Relaxed surfaces of Ba2Nb2O7 (Cmc21)

Miller indices refer to the conventional cell with roughly a = 4.0 Å, b = 27.5 Å, c = 6.1 Å. A slab's termination, or an adsorbate's site, needn't be the most stable one. Unless it was free, the lattice is the bulk crystal's, which may come from another functional.

A (010) slab (4 Ba, 4 Nb and 14 O atoms), relaxed in r2SCAN:
22
Lattice="4.0175 0 0 0 6.0194 0 0 0 27.401" pbc="T T F"
O 0 4.906 8.019
O 0 1.775 8.093
Ba 2.009 3.405 8.712
Nb 0 0.321 9.136
O 2.009 0.169 9.511
O 0 4.333 10.817
O 0 1.431 10.993
Nb 0 3.031 12.126
Ba 2.009 0.015 12.24
O 2.009 2.896 12.311
O 0 4.338 13.62
O 0 1.329 13.781
O 2.009 5.906 15.09
Ba 2.009 3.025 15.161
Nb 0 0.022 15.275
O 0 4.44 16.408
O 0 1.323 16.584
O 2.009 3.178 17.89
Nb 0 3.331 18.265
Ba 2.009 0.395 18.689
O 0 4.785 19.308
O 0 1.897 19.382
